Relaxed surfaces of PbSe (I41/amd)

Miller indices refer to the conventional cell with roughly a = 4.3 Å, c = 24.6 Å. A slab's termination, or an adsorbate's site, needn't be the most stable one. Unless it was free, the lattice is the bulk crystal's, which may come from another functional.

A (001) slab (4 Pb and 4 Se atoms), relaxed in r2SCAN+rVV10:
8
Lattice="4.3518 0 0 0 4.3518 0 0 0 23.3526" pbc="T T F"
Pb 0 1.088 7.23
Se 2.176 3.264 7.339
Se 0 1.088 10.01
Pb 2.176 3.264 10.128
Pb 0 3.264 13.224
Se 2.176 1.088 13.343
Se 0 3.264 16.014
Pb 2.176 1.088 16.123
